Relaxed crystal structures

TlGeBrF2 (P21/m), relaxed in r2SCAN+rVV10:
{"group": "P2_1/m", "cell": {"a": 5.772, "b": 6.136, "c": 7.24, "beta": 114.05}, "sites": [["Tl", "2e", 0.1816, 0.25, 0.3453], ["Ge", "2e", 0.3316, 0.25, 0.8947], ["Br", "2e", 0.756, 0.25, 0.8404], ["F", "4f", 0.2077, 0.0367, 0.7027]]}

BrF3 (Cmc21), relaxed in r2SCAN+rVV10:
{"group": "Cmc2_1", "cell": {"a": 5.16, "b": 7.32, "c": 6.317}, "sites": [["Br", "4a", 0, 0.1582, 0.25], ["F", "4a", 0, 0.257, 0.5041], ["F", "4a", 0, 0.3847, 0.1397], ["F", "4a", 0, 0.9195, 0.4062]]}

BrF5 (Cmc21), relaxed in r2SCAN+rVV10:
{"group": "Cmc2_1", "cell": {"a": 6.262, "b": 7.043, "c": 7.769}, "sites": [["Br", "4a", 0, 0.1702, 0.25], ["F", "4a", 0, 0.3517, 0.3974], ["F", "4a", 0, 0.3516, 0.0918], ["F", "4a", 0, 1.0198, 0.4423], ["F", "8b", 0.2848, 0.1899, 0.2608]]}

TlBrF4 (I4/mcm), relaxed in r2SCAN+rVV10:
{"group": "I4/mcm", "cell": {"a": 6.221, "c": 11.543}, "sites": [["Tl", "4a", 0, 0, 0.25], ["Br", "4d", 0, 0.5, 0], ["F", "16l", 0.154, 0.654, 0.1177]]}

BrF (Pnma), relaxed in r2SCAN+rVV10:
{"group": "Pnma", "cell": {"a": 7.08, "b": 6.413, "c": 3.842}, "sites": [["Br", "4c", 0.1656, 0.25, 0.2766], ["F", "4c", 0.3996, 0.25, 0.5095]]}

GeBrF5 (C2/c), relaxed in r2SCAN+rVV10:
{"group": "C2/c", "cell": {"a": 9.25, "b": 6.825, "c": 7.215, "beta": 112.35}, "sites": [["Ge", "4a", 0, 0, 0], ["Br", "4b", 0, 0.5, 0], ["F", "4e", 0, 0.0841, 0.25], ["F", "8f", 0.0907, 0.2366, 0.9747], ["F", "8f", 0.1828, 0.9034, 0.1168]]}

TlBrF4 (P21/c), relaxed in r2SCAN+rVV10:
{"group": "P2_1/c", "cell": {"a": 7.474, "b": 5.369, "c": 5.525, "beta": 110.53}, "sites": [["Tl", "2a", 0, 0, 0], ["Br", "2b", 0.5, 0, 0], ["F", "4e", 0.2602, 0.1773, -0.02], ["F", "4e", 0.895, 0.3389, 0.1173]]}

GeBrF5 (C2/c), relaxed in r2SCAN+rVV10:
{"group": "C2/c", "cell": {"a": 8.28, "b": 9.716, "c": 7.141, "beta": 128.89}, "sites": [["Ge", "4a", 0, 0, 0], ["Br", "4e", 0, 0.4054, 0.25], ["F", "4e", 0, 0.0632, 0.25], ["F", "8f", 0.7592, 0.1009, 0.7817], ["F", "8f", 0.1421, 0.1407, 0.0402]]}

GeBrF5 (C2/c), relaxed in r2SCAN+rVV10:
{"group": "C2/c", "cell": {"a": 5.006, "b": 12.916, "c": 7.256, "beta": 107.19}, "sites": [["Ge", "4a", 0, 0, 0], ["Br", "4d", 0.25, 0.25, 0.5], ["F", "4e", 0, 0.0403, 0.25], ["F", "8f", 0.753, 0.1063, 0.8927], ["F", "8f", 0.2776, 0.0808, 1.0207]]}

GeBr4 (I-43m), relaxed in r2SCAN+rVV10:
{"group": "I-43m", "cell": {"a": 7.323}, "sites": [["Ge", "2a", 0, 0, 0], ["Br", "8c", 0.1797, 0.1797, 0.1797]]}

GeBrF7 (Amm2), relaxed in r2SCAN+rVV10:
{"group": "Amm2", "cell": {"a": 6.831, "b": 3.787, "c": 10.718}, "sites": [["Ge", "2a", 0, 0, 0], ["Br", "2b", 0.5, 0, 0.1516], ["F", "2a", 0, 0, 0.5], ["F", "2a", 0, 0, 0.1587], ["F", "2a", 0, 0, 0.8414], ["F", "4c", 0.272, 0, 0.0036], ["F", "4c", 0.3218, 0, 0.2679]]}
